Relaxed structures from a DFT study of the reaction O-WCl4* + AlMe3 → O-WMeCl3* + AlMe2Cl (ligand swap with a co-reactant; following O-H* + WCl5 → O-WCl4* + HCl; the grafted W is bonded to one O and one OH of the surface) on α-cristobalite SiO2(101) with 4.9 single silanols per nm²

They can include metastable forms and reference structures, such as a clean host or a free molecule. Learned potentials proposed many of the starting structures, and made any amorphous part.

A slab (AlC3Cl4H24O64Si32W, net moment 1 μB), relaxed in r2SCAN+rVV10 with the first 40 atoms held:
129
Lattice="12.8567 0 0 -2.0524 12.6918 0 0 0 27.5" pbc="T T F"
H 7.08 2.814 6
H 3.353 5.987 6
H -0.375 9.16 6
H 8.755 12.333 6
H 1.73 0.184 6.474
H 10.859 3.357 6.474
H 7.132 6.53 6.474
H 3.405 9.703 6.474
O 5.86 1.102 7.332
O 2.133 4.275 7.332
O 11.262 7.448 7.332
O 7.535 10.621 7.332
Si 6.589 2.542 7.355
Si 2.862 5.715 7.355
Si -0.866 8.888 7.355
Si 8.264 12.061 7.355
Si 2.254 0.295 7.843
O 9.267 0.518 7.773
Si 11.383 3.467 7.843
O 5.539 3.691 7.773
Si 7.656 6.64 7.843
O 1.812 6.864 7.773
Si 3.929 9.813 7.843
O 10.941 10.037 7.773
O 0 2.816 7.898
O 9.129 5.989 7.898
O 5.402 9.162 7.898
O 1.675 12.335 7.898
Si 5.232 0.017 8.345
O 2.383 1.84 8.29
Si 1.505 3.19 8.345
O 11.512 5.013 8.29
Si 10.634 6.363 8.345
O 7.785 8.186 8.29
Si 6.907 9.536 8.345
O 4.058 11.358 8.29
O 7.806 2.577 8.414
O 4.078 5.75 8.414
O 0.351 8.923 8.414
O 9.481 12.096 8.414
Si 1.648 8.064 8.839
Si 9.103 1.716 8.863
O 10.407 2.67 8.866
Si 5.378 4.896 8.86
O 6.682 5.846 8.863
O 2.95 9.022 8.864
Si 10.785 11.236 8.854
O -0.776 12.2 8.86
O 5.221 0.673 9.823
O 1.489 3.831 9.823
O 10.629 6.998 9.827
O 6.999 10.188 9.81
O 1.431 7.454 10.313
O 10.666 10.634 10.349
O 8.89 1.148 10.368
O 5.182 4.381 10.382
O 5.492 8.521 11.154
Si 6.312 9.917 11.231
Si 4.557 0.494 11.276
O 0.017 2.239 11.31
Si 0.813 3.647 11.276
O 9.221 5.319 11.28
Si 9.973 6.758 11.28
O 1.648 11.808 11.287
O 5.262 11.121 11.498
O -0.173 4.881 11.597
O 8.941 7.957 11.617
O 3.615 1.736 11.655
Si 1.934 7.714 11.824
Si 9.358 1.321 11.915
Si 5.651 4.603 11.922
Si 11.076 10.902 11.897
O 3.405 7.093 12.038
O 10.837 0.731 12.135
O 2.077 9.31 12.075
O 7.109 3.971 12.158
O -1.672 12.479 12.19
O 9.427 2.878 12.328
O 5.775 6.166 12.334
Si 4.93 7.539 12.311
O -0.309 10.316 12.273
Si 1.254 10.657 12.341
O 5.751 0.401 12.367
Si 12.377 1.14 12.404
O 1.998 3.693 12.371
Si 8.664 4.298 12.419
O 11.136 6.816 12.396
O 7.42 9.93 12.399
Si 4.995 12.196 12.663
Si 3.315 2.866 12.79
Si -0.381 5.994 12.765
O 0.89 7 12.817
Si 8.764 9.088 12.777
O 9.997 10.135 12.81
O 8.321 0.471 12.854
O 4.591 3.853 12.885
O 5.118 8.43 13.668
O 1.769 11.232 13.82
O 12.547 1.709 13.905
O 8.864 4.989 13.877
H 4.913 10.296 13.905
O 4.575 11.221 13.972
H 0.583 1.859 14.239
O 2.9 2.205 14.207
O -0.668 5.317 14.202
O 8.623 8.419 14.236
H 9.746 4.954 14.269
H 8.476 7.47 14.3
H 5.006 7.994 14.529
H 3.57 1.77 14.752
H 0.074 5.173 14.807
H 2.081 5.611 14.936
Cl 2.364 8.783 15.21
H 5.337 6.202 15.32
W 2.782 11.205 15.366
Cl 5.355 0.763 15.541
C 1.995 5.676 16.027
C 5.138 6.775 16.233
H 0.973 5.959 16.302
H 5.808 7.643 16.262
H 2.193 4.681 16.436
Al 3.237 7.043 16.738
Cl 4.404 10.611 16.843
Cl 1.092 11.381 16.84
H 5.507 6.131 17.043
C 2.878 7.801 18.508
H 2.021 8.481 18.501
H 3.724 8.351 18.928
H 2.635 7.002 19.218

A slab (AlC3Cl4H24O64Si32W, net moment 1 μB), relaxed in r2SCAN+rVV10 with the first 40 atoms held:
129
Lattice="12.8567 0 0 -2.0524 12.6918 0 0 0 27.5" pbc="T T F"
H 7.08 2.814 6
H 3.353 5.987 6
H -0.375 9.16 6
H 8.755 12.333 6
H 1.73 0.184 6.474
H 10.859 3.357 6.474
H 7.132 6.53 6.474
H 3.405 9.703 6.474
O 5.86 1.102 7.332
O 2.133 4.275 7.332
O 11.262 7.448 7.332
O 7.535 10.621 7.332
Si 6.589 2.542 7.355
Si 2.862 5.715 7.355
Si -0.866 8.888 7.355
Si 8.264 12.061 7.355
Si 2.254 0.295 7.843
O 9.267 0.518 7.773
Si 11.383 3.467 7.843
O 5.539 3.691 7.773
Si 7.656 6.64 7.843
O 1.812 6.864 7.773
Si 3.929 9.813 7.843
O 10.941 10.037 7.773
O 0 2.816 7.898
O 9.129 5.989 7.898
O 5.402 9.162 7.898
O 1.675 12.335 7.898
Si 5.232 0.017 8.345
O 2.383 1.84 8.29
Si 1.505 3.19 8.345
O 11.512 5.013 8.29
Si 10.634 6.363 8.345
O 7.785 8.186 8.29
Si 6.907 9.536 8.345
O 4.058 11.358 8.29
O 7.806 2.577 8.414
O 4.078 5.75 8.414
O 0.351 8.923 8.414
O 9.481 12.096 8.414
Si 1.652 8.064 8.845
Si 10.786 11.239 8.849
Si 9.102 1.714 8.859
O 10.405 2.67 8.866
Si 5.378 4.894 8.859
O 6.681 5.848 8.863
O 2.95 9.026 8.863
O -0.776 12.201 8.86
O 5.224 0.693 9.813
O 1.482 3.842 9.815
O 10.607 6.997 9.829
O 6.981 10.186 9.814
O 8.89 1.114 10.349
O 1.477 7.469 10.335
O 10.666 10.636 10.343
O 5.189 4.36 10.375
O 5.482 8.512 11.169
Si 6.284 9.917 11.231
O 1.645 11.824 11.248
Si 4.55 0.515 11.261
O -0.009 2.284 11.322
Si 0.803 3.681 11.269
O 9.203 5.364 11.341
Si 9.966 6.794 11.297
O 5.231 11.116 11.512
O 3.597 1.747 11.644
O -0.175 4.928 11.57
O 8.964 8.021 11.635
Si 9.365 1.31 11.89
Si 5.665 4.578 11.913
Si 1.952 7.747 11.856
Si -1.767 10.94 11.878
O 10.84 0.711 12.122
O 3.421 7.153 12.143
O 2.081 9.346 12.097
O -1.648 12.52 12.142
O 9.453 2.875 12.25
O 7.118 3.938 12.158
O 1.999 3.73 12.348
O 5.799 6.145 12.298
O -0.306 10.34 12.265
Si 1.254 10.696 12.326
O 5.741 0.419 12.354
Si 12.371 1.157 12.395
Si 8.672 4.278 12.433
O 11.151 6.867 12.389
Si 4.972 7.522 12.351
O 7.388 9.944 12.407
Si 4.982 12.215 12.66
O 8.319 0.477 12.838
Si 3.299 2.883 12.777
Si -0.376 6.023 12.755
O 0.891 7.034 12.835
Si 8.766 9.163 12.776
O 10.004 10.201 12.809
O 4.594 3.846 12.878
O 5.212 8.322 13.763
O 1.756 11.323 13.785
O 12.528 1.688 13.909
O 8.871 4.852 13.93
H 4.919 10.369 13.992
O 4.553 11.277 13.999
H 0.554 1.909 14.23
O 2.853 2.23 14.187
O -0.647 5.271 14.156
H 6.027 8.126 14.243
O 8.519 8.537 14.247
H 9.77 4.902 14.275
H -0.987 8.38 14.564
H 3.517 1.818 14.757
H 9.3 8.333 14.778
H -0.068 5.457 14.908
H 1.794 5.818 15.336
Cl 2.354 8.916 15.302
W 2.71 11.326 15.366
Cl 5.328 0.879 15.49
C -1.111 8.271 15.645
H 11.011 7.472 15.817
H 11.322 9.206 16.028
C 1.397 6.026 16.337
H 0.782 5.17 16.646
Al 0.556 7.805 16.62
Cl 0.952 11.584 16.738
Cl 4.289 10.811 16.923
H 2.268 5.995 17
C 0.789 8.494 18.441
H 1.829 8.76 18.652
H 0.173 9.362 18.682
H 0.528 7.707 19.158

A slab (AlC3Cl4H24O64Si32W, net moment 1 μB), relaxed in r2SCAN+rVV10 with the first 40 atoms held:
129
Lattice="12.8567 0 0 -2.0524 12.6918 0 0 0 27.5" pbc="T T F"
H 7.08 2.814 6
H 3.353 5.987 6
H -0.375 9.16 6
H 8.755 12.333 6
H 1.73 0.184 6.474
H 10.859 3.357 6.474
H 7.132 6.53 6.474
H 3.405 9.703 6.474
O 5.86 1.102 7.332
O 2.133 4.275 7.332
O 11.262 7.448 7.332
O 7.535 10.621 7.332
Si 6.589 2.542 7.355
Si 2.862 5.715 7.355
Si -0.866 8.888 7.355
Si 8.264 12.061 7.355
Si 2.254 0.295 7.843
O 9.267 0.518 7.773
Si 11.383 3.467 7.843
O 5.539 3.691 7.773
Si 7.656 6.64 7.843
O 1.812 6.864 7.773
Si 3.929 9.813 7.843
O 10.941 10.037 7.773
O 0 2.816 7.898
O 9.129 5.989 7.898
O 5.402 9.162 7.898
O 1.675 12.335 7.898
Si 5.232 0.017 8.345
O 2.383 1.84 8.29
Si 1.505 3.19 8.345
O 11.512 5.013 8.29
Si 10.634 6.363 8.345
O 7.785 8.186 8.29
Si 6.907 9.536 8.345
O 4.058 11.358 8.29
O 7.806 2.577 8.414
O 4.078 5.75 8.414
O 0.351 8.923 8.414
O 9.481 12.096 8.414
Si 1.648 8.064 8.839
Si 9.103 1.716 8.862
O 10.407 2.67 8.866
Si 5.378 4.895 8.859
O 6.682 5.846 8.863
O 2.95 9.023 8.865
Si 10.785 11.237 8.854
O -0.775 12.2 8.86
O 5.221 0.674 9.823
O 1.492 3.832 9.822
O 10.623 6.995 9.829
O 7 10.189 9.809
O 1.433 7.456 10.314
O 10.668 10.635 10.35
O 8.891 1.144 10.365
O 5.179 4.378 10.381
O 5.497 8.518 11.154
Si 6.313 9.917 11.23
Si 4.56 0.495 11.277
O 0.018 2.243 11.31
Si 0.815 3.65 11.274
O 9.222 5.323 11.295
Si 9.974 6.761 11.287
O 1.654 11.807 11.29
O 5.259 11.119 11.496
O -0.169 4.886 11.591
O 8.945 7.963 11.629
O 3.615 1.735 11.655
Si 1.939 7.713 11.824
Si 9.363 1.319 11.911
Si 5.653 4.597 11.919
Si 11.082 10.906 11.895
O 3.41 7.091 12.037
O 10.841 0.727 12.13
O 7.109 3.96 12.149
O 2.083 9.309 12.078
O -1.663 12.485 12.184
O 9.432 2.875 12.321
O 5.781 6.161 12.33
Si 4.936 7.533 12.308
O -0.304 10.317 12.272
Si 1.259 10.655 12.343
O 5.755 0.404 12.367
Si 12.38 1.142 12.401
O 2 3.695 12.37
Si 8.663 4.291 12.423
O 11.143 6.819 12.397
O 7.42 9.932 12.398
Si 4.998 12.198 12.659
Si 3.315 2.866 12.79
Si -0.375 5.995 12.764
O 0.896 7 12.818
Si 8.77 9.1 12.782
O 10.002 10.147 12.812
O 8.326 0.468 12.851
O 4.593 3.851 12.885
O 5.132 8.418 13.668
O 1.773 11.229 13.824
O 12.546 1.708 13.903
O 8.839 4.963 13.891
H 4.925 10.303 13.91
O 4.579 11.225 13.971
H 0.581 1.865 14.237
O 2.898 2.206 14.207
O -0.655 5.309 14.198
H 9.724 4.976 14.276
H 8.306 7.561 14.344
O 8.653 8.453 14.253
H 4.994 7.985 14.527
H 3.568 1.771 14.752
H 0.089 5.168 14.801
H 2.111 5.591 14.921
Cl 2.379 8.781 15.216
H 5.369 6.22 15.346
W 2.787 11.206 15.368
Cl 5.35 0.764 15.541
C 2.016 5.663 16.011
H 0.991 5.947 16.275
C 5.152 6.793 16.255
H 5.803 7.675 16.283
H 2.208 4.669 16.426
Al 3.242 7.034 16.74
Cl 4.42 10.624 16.839
Cl 1.103 11.373 16.848
H 5.528 6.16 17.071
C 2.848 7.771 18.51
H 1.863 8.245 18.544
H 3.576 8.507 18.858
H 2.832 6.967 19.254

A slab (AlC3Cl4H24O64Si32W, net moment 1 μB), relaxed in r2SCAN+rVV10 with the first 40 atoms held:
129
Lattice="12.8567 0 0 -2.0524 12.6918 0 0 0 27.5" pbc="T T F"
H 7.08 2.814 6
H 3.353 5.987 6
H -0.375 9.16 6
H 8.755 12.333 6
H 1.73 0.184 6.474
H 10.859 3.357 6.474
H 7.132 6.53 6.474
H 3.405 9.703 6.474
O 5.86 1.102 7.332
O 2.133 4.275 7.332
O 11.262 7.448 7.332
O 7.535 10.621 7.332
Si 6.589 2.542 7.355
Si 2.862 5.715 7.355
Si -0.866 8.888 7.355
Si 8.264 12.061 7.355
Si 2.254 0.294 7.843
O 9.266 0.518 7.774
Si 11.383 3.467 7.843
O 5.539 3.691 7.774
Si 7.656 6.64 7.843
O 1.812 6.864 7.774
Si 3.929 9.813 7.843
O 10.942 10.037 7.774
O 0 2.816 7.898
O 9.129 5.989 7.898
O 5.402 9.162 7.898
O 1.675 12.335 7.898
Si 5.232 0.017 8.345
O 2.383 1.84 8.29
Si 1.505 3.19 8.345
O 11.512 5.013 8.29
Si 10.634 6.363 8.345
O 7.785 8.186 8.29
Si 6.907 9.536 8.345
O 4.058 11.358 8.29
O 7.806 2.577 8.414
O 4.078 5.75 8.414
O 0.351 8.923 8.414
O 9.48 12.096 8.414
Si 1.648 8.064 8.84
Si 9.103 1.716 8.863
O 10.407 2.669 8.866
Si 5.377 4.896 8.86
O 6.682 5.847 8.863
O 2.95 9.022 8.865
Si 10.785 11.236 8.855
O -0.776 12.2 8.86
O 5.221 0.672 9.823
O 1.489 3.833 9.822
O 10.629 6.998 9.827
O 7 10.188 9.81
O 1.431 7.455 10.314
O 10.667 10.634 10.35
O 8.89 1.149 10.368
O 5.18 4.379 10.382
O 5.494 8.521 11.156
Si 6.313 9.917 11.232
Si 4.558 0.494 11.277
O 0.019 2.239 11.31
Si 0.814 3.648 11.275
O 9.222 5.32 11.282
Si 9.974 6.759 11.281
O 1.652 11.806 11.291
O 5.263 11.122 11.498
O -0.174 4.881 11.596
O 8.943 7.959 11.619
O 3.613 1.734 11.654
Si 1.936 7.712 11.824
Si 9.36 1.323 11.916
Si 5.651 4.601 11.92
Si 11.078 10.902 11.897
O 3.407 7.091 12.035
O 10.838 0.731 12.135
O 2.079 9.307 12.079
O 7.109 3.968 12.153
O -1.67 12.48 12.189
O 9.43 2.879 12.328
O 5.776 6.164 12.332
Si 4.932 7.536 12.311
O -0.307 10.316 12.273
Si 1.256 10.655 12.344
O 5.753 0.403 12.368
Si 12.379 1.141 12.404
O 2 3.694 12.37
Si 8.664 4.298 12.419
O 11.138 6.817 12.395
O 7.421 9.93 12.4
Si 4.997 12.198 12.662
Si 3.314 2.864 12.789
Si -0.38 5.993 12.766
O 0.892 6.997 12.818
Si 8.766 9.089 12.779
O 9.999 10.137 12.811
O 8.323 0.472 12.854
O 4.592 3.85 12.884
O 5.119 8.424 13.669
O 1.77 11.229 13.825
O 12.548 1.709 13.904
O 8.855 4.988 13.878
H 4.921 10.302 13.908
O 4.577 11.224 13.972
H 0.584 1.864 14.237
O 2.897 2.206 14.207
O -0.666 5.314 14.201
O 8.629 8.421 14.238
H 9.735 4.956 14.275
H 8.463 7.476 14.303
H 4.991 7.99 14.529
H 3.566 1.771 14.753
H 0.074 5.184 14.813
H 2.091 5.565 14.953
Cl 2.37 8.779 15.217
H 5.327 6.201 15.332
W 2.782 11.203 15.37
Cl 5.346 0.761 15.545
C 1.979 5.673 16.037
C 5.128 6.772 16.247
H 0.957 5.991 16.276
H 5.793 7.643 16.272
H 2.138 4.689 16.489
Al 3.226 7.036 16.747
Cl 4.416 10.618 16.837
Cl 1.098 11.371 16.849
H 5.505 6.13 17.055
C 2.849 7.785 18.517
H 1.878 8.289 18.548
H 3.598 8.499 18.867
H 2.806 6.982 19.261

A slab (CCl3H18O64Si32W, net moment 1 μB), relaxed in r2SCAN+rVV10 with the first 40 atoms held:
119
Lattice="12.8567 0 0 -2.0524 12.6918 0 0 0 27.5" pbc="T T F"
H 7.08 2.814 6
H 3.353 5.987 6
H -0.375 9.16 6
H 8.755 12.333 6
H 1.73 0.184 6.474
H 10.859 3.357 6.474
H 7.132 6.53 6.474
H 3.405 9.703 6.474
O 5.86 1.102 7.332
O 2.133 4.275 7.332
O 11.262 7.448 7.332
O 7.535 10.621 7.332
Si 6.589 2.542 7.355
Si 2.862 5.715 7.355
Si -0.866 8.888 7.355
Si 8.264 12.061 7.355
Si 2.254 0.295 7.843
O 9.267 0.518 7.773
Si 11.383 3.467 7.843
O 5.539 3.691 7.773
Si 7.656 6.64 7.843
O 1.812 6.864 7.773
Si 3.929 9.813 7.843
O 10.941 10.037 7.773
O 0 2.816 7.898
O 9.129 5.989 7.898
O 5.402 9.162 7.898
O 1.675 12.335 7.898
Si 5.232 0.017 8.345
O 2.383 1.84 8.29
Si 1.505 3.19 8.345
O 11.512 5.013 8.29
Si 10.634 6.363 8.345
O 7.785 8.186 8.29
Si 6.907 9.536 8.345
O 4.058 11.358 8.29
O 7.806 2.577 8.414
O 4.078 5.75 8.414
O 0.351 8.923 8.414
O 9.481 12.096 8.414
Si 1.652 8.062 8.849
Si 9.105 1.718 8.858
O 10.407 2.675 8.863
Si 5.378 4.893 8.856
O 6.681 5.848 8.862
O 2.948 9.026 8.862
Si 10.782 11.238 8.854
O -0.775 12.196 8.862
O 5.212 0.657 9.831
O 1.496 3.855 9.808
O 10.638 7.008 9.823
O 6.954 10.189 9.812
O 1.478 7.456 10.334
O 8.919 1.151 10.363
O 5.19 4.341 10.364
O 10.622 10.658 10.357
Si 0.8 3.655 11.244
O 5.409 8.58 11.2
Si 6.229 9.976 11.228
Si 4.542 0.507 11.289
O 0.021 2.234 11.255
O 9.158 5.382 11.261
Si 9.946 6.798 11.261
O 1.624 11.825 11.323
O 5.227 11.213 11.491
O 3.586 1.76 11.62
O -0.218 4.87 11.556
O 8.936 8.023 11.568
Si 9.358 1.374 11.911
Si 5.639 4.601 11.903
Si 1.917 7.728 11.87
Si 11.032 10.914 11.904
O 2.016 9.324 12.113
O 10.835 0.797 12.194
O 7.096 3.98 12.19
O 5.774 6.176 12.232
O 3.389 7.158 12.187
O -1.707 12.487 12.227
O 9.447 2.944 12.27
O -0.361 10.315 12.256
O 5.716 0.457 12.4
Si 12.387 1.181 12.396
O 1.968 3.723 12.353
Si 8.65 4.34 12.405
O 11.098 6.841 12.397
Si 4.94 7.549 12.37
O 7.361 9.989 12.385
Si 1.199 10.675 12.368
Si -0.43 5.977 12.725
Si 8.692 9.132 12.728
Si 4.979 12.265 12.698
O 8.302 0.564 12.842
Si 3.287 2.882 12.761
O 0.84 6.974 12.807
O 9.951 10.144 12.829
O 4.561 3.873 12.865
O 5.229 8.27 13.804
O -0.194 1.835 13.858
O 8.908 5.019 13.862
O 1.613 11.23 13.871
O 4.636 11.379 14.039
H 0.732 1.851 14.146
O -0.772 5.249 14.14
O 8.343 8.396 14.138
H 5.077 10.518 14.114
O 2.837 2.214 14.163
H 9.816 4.969 14.193
H 6.125 8.168 14.156
H 8.753 7.544 14.321
H -0.301 4.442 14.369
H 3.468 1.703 14.703
Cl 2.178 8.712 15.333
W 2.428 11.014 15.512
Cl 4.833 0.633 15.842
H -0.03 10.414 16.338
C 0.753 11.053 16.75
H 0.385 12.063 16.927
Cl 4.149 10.638 16.958
H 1.062 10.61 17.703

A slab (CCl3H18O64Si32W, net moment 1 μB), relaxed in r2SCAN+rVV10 with the first 40 atoms held:
119
Lattice="12.8567 0 0 -2.0524 12.6918 0 0 0 27.5" pbc="T T F"
H 7.08 2.814 6
H 3.353 5.987 6
H -0.375 9.16 6
H 8.755 12.333 6
H 1.73 0.184 6.474
H 10.859 3.357 6.474
H 7.132 6.53 6.474
H 3.405 9.703 6.474
O 5.86 1.102 7.332
O 2.133 4.275 7.332
O 11.262 7.448 7.332
O 7.535 10.621 7.332
Si 6.589 2.542 7.355
Si 2.862 5.715 7.355
Si -0.866 8.888 7.355
Si 8.264 12.061 7.355
Si 2.254 0.295 7.843
O 9.267 0.518 7.773
Si 11.383 3.467 7.843
O 5.539 3.691 7.773
Si 7.656 6.64 7.843
O 1.812 6.864 7.773
Si 3.929 9.813 7.843
O 10.941 10.037 7.773
O 0 2.816 7.898
O 9.129 5.989 7.898
O 5.402 9.162 7.898
O 1.675 12.335 7.898
Si 5.232 0.017 8.345
O 2.383 1.84 8.29
Si 1.505 3.19 8.345
O 11.512 5.013 8.29
Si 10.634 6.363 8.345
O 7.785 8.186 8.29
Si 6.907 9.536 8.345
O 4.058 11.358 8.29
O 7.806 2.577 8.414
O 4.078 5.75 8.414
O 0.351 8.923 8.414
O 9.481 12.096 8.414
Si 1.652 8.064 8.848
Si 9.103 1.716 8.862
O 10.406 2.672 8.865
Si 5.378 4.893 8.856
O 6.681 5.848 8.863
O 2.95 9.025 8.863
Si 10.783 11.238 8.856
O -0.775 12.197 8.862
O 5.209 0.687 9.814
O 1.498 3.839 9.817
O 10.638 6.996 9.828
O 6.959 10.2 9.807
O 1.474 7.474 10.341
O 8.905 1.146 10.368
O 5.186 4.344 10.363
O 10.635 10.654 10.358
O 5.458 8.537 11.168
Si 6.253 9.947 11.224
Si 4.529 0.5 11.26
O 0.001 2.228 11.263
Si 0.804 3.635 11.255
O 9.196 5.343 11.28
Si 9.965 6.771 11.275
O 1.646 11.795 11.251
O 5.215 11.149 11.516
O 3.562 1.729 11.63
O -0.193 4.869 11.566
O 8.945 7.986 11.59
Si 9.347 1.338 11.921
Si 5.642 4.58 11.903
Si 1.929 7.732 11.873
Si 11.053 10.905 11.906
O 10.828 0.761 12.184
O 7.102 3.96 12.167
O 3.405 7.159 12.167
O 2.037 9.32 12.164
O -1.705 12.479 12.23
O 5.722 0.448 12.349
O 9.432 2.9 12.31
O 5.78 6.152 12.258
Si 4.96 7.532 12.347
O -0.332 10.325 12.256
Si 12.375 1.163 12.399
O 1.964 3.684 12.373
Si 8.653 4.309 12.418
O 11.124 6.832 12.402
O 7.387 9.974 12.374
Si 1.229 10.693 12.355
Si -0.404 5.971 12.739
Si 8.713 9.113 12.735
Si 4.953 12.24 12.678
O 8.299 0.498 12.848
Si 3.29 2.853 12.782
O 0.866 6.975 12.824
O 9.98 10.115 12.824
O 4.565 3.847 12.855
O 5.234 8.299 13.766
O 1.693 11.333 13.799
O -0.226 1.815 13.864
O 8.887 4.995 13.874
H 4.892 10.422 14.044
O 4.508 11.317 14.001
H 6.125 8.209 14.137
H 0.679 1.774 14.205
O 2.885 2.193 14.198
H 9.778 4.921 14.241
O -0.737 5.249 14.156
O 8.34 8.405 14.151
H -0.258 4.449 14.393
H 8.766 7.572 14.377
H 3.592 1.811 14.755
H 3.236 8.706 15
H 1.474 8.963 15.011
W 2.641 11.378 15.393
Cl 5.361 1.028 15.545
C 2.418 9.238 15.492
H 2.371 8.901 16.527
Cl 0.869 11.638 16.751
Cl 4.296 10.958 16.931

A slab (CCl3H18O64Si32W, net moment 1 μB), relaxed in r2SCAN+rVV10 with the first 40 atoms held:
119
Lattice="12.8567 0 0 -2.0524 12.6918 0 0 0 27.5" pbc="T T F"
H 7.08 2.814 6
H 3.353 5.987 6
H -0.375 9.16 6
H 8.755 12.333 6
H 1.73 0.184 6.474
H 10.859 3.357 6.474
H 7.132 6.53 6.474
H 3.405 9.703 6.474
O 5.86 1.102 7.332
O 2.133 4.275 7.332
O 11.262 7.448 7.332
O 7.535 10.621 7.332
Si 6.589 2.542 7.355
Si 2.862 5.715 7.355
Si -0.866 8.888 7.355
Si 8.264 12.061 7.355
Si 2.254 0.295 7.843
O 9.267 0.518 7.773
Si 11.383 3.467 7.843
O 5.539 3.691 7.773
Si 7.656 6.64 7.843
O 1.812 6.864 7.773
Si 3.929 9.813 7.843
O 10.941 10.037 7.773
O 0 2.816 7.898
O 9.129 5.989 7.898
O 5.402 9.162 7.898
O 1.675 12.335 7.898
Si 5.232 0.017 8.345
O 2.383 1.84 8.29
Si 1.505 3.19 8.345
O 11.512 5.013 8.29
Si 10.634 6.363 8.345
O 7.785 8.186 8.29
Si 6.907 9.536 8.345
O 4.058 11.358 8.29
O 7.806 2.577 8.414
O 4.078 5.75 8.414
O 0.351 8.923 8.414
O 9.481 12.096 8.414
Si 1.652 8.063 8.85
Si 9.103 1.716 8.862
O 10.406 2.672 8.864
Si 5.378 4.894 8.856
O 6.681 5.848 8.862
O 2.95 9.025 8.862
Si 10.783 11.238 8.856
O -0.776 12.198 8.861
O 5.212 0.687 9.814
O 1.495 3.839 9.818
O 10.632 6.999 9.828
O 6.964 10.196 9.807
O 1.474 7.466 10.338
O 8.902 1.144 10.365
O 5.19 4.351 10.368
O 10.639 10.656 10.359
O 5.44 8.556 11.179
Si 6.242 9.963 11.218
Si 4.528 0.51 11.261
O -0.013 2.237 11.264
Si 0.794 3.643 11.253
O 9.182 5.356 11.282
Si 9.953 6.782 11.272
O 1.64 11.811 11.256
O 5.213 11.179 11.479
O 3.562 1.747 11.616
O -0.202 4.878 11.56
O 8.936 8.001 11.586
Si 9.335 1.341 11.919
Si 5.636 4.598 11.908
Si 1.921 7.737 11.872
Si 11.055 10.913 11.907
O 2.033 9.327 12.132
O 10.816 0.767 12.189
O 7.093 3.978 12.192
O 3.396 7.161 12.174
O -1.712 12.49 12.227
O 9.42 2.906 12.298
O 5.771 6.17 12.262
O -0.33 10.341 12.263
O 5.713 0.471 12.361
Si 12.363 1.17 12.397
O 1.952 3.689 12.375
Si 8.649 4.319 12.421
O 11.112 6.841 12.401
Si 4.945 7.549 12.359
O 7.375 9.991 12.372
Si 1.237 10.7 12.359
Si -0.415 5.981 12.734
Si 8.704 9.132 12.728
Si 4.94 12.24 12.668
O 8.284 0.506 12.847
Si 3.285 2.864 12.769
O 0.854 6.98 12.819
O 9.974 10.128 12.821
O 4.555 3.862 12.857
O 5.224 8.314 13.778
O 1.703 11.323 13.804
O -0.239 1.822 13.864
O 8.903 4.992 13.88
H 4.87 10.409 13.997
O 4.501 11.31 13.971
O -0.758 5.25 14.145
H 6.127 8.233 14.122
O 8.329 8.424 14.146
H 0.67 1.788 14.195
O 2.879 2.194 14.184
H 9.81 4.95 14.213
H -0.279 4.449 14.38
H 8.768 7.6 14.378
H 3.55 1.757 14.735
Cl 2.27 8.914 15.501
W 2.531 11.221 15.477
Cl 5.171 0.786 15.747
H 4.783 9.844 16.312
C 4.299 10.779 16.584
H 5.015 11.596 16.602
Cl 0.88 11.433 16.994
H 3.87 10.651 17.59
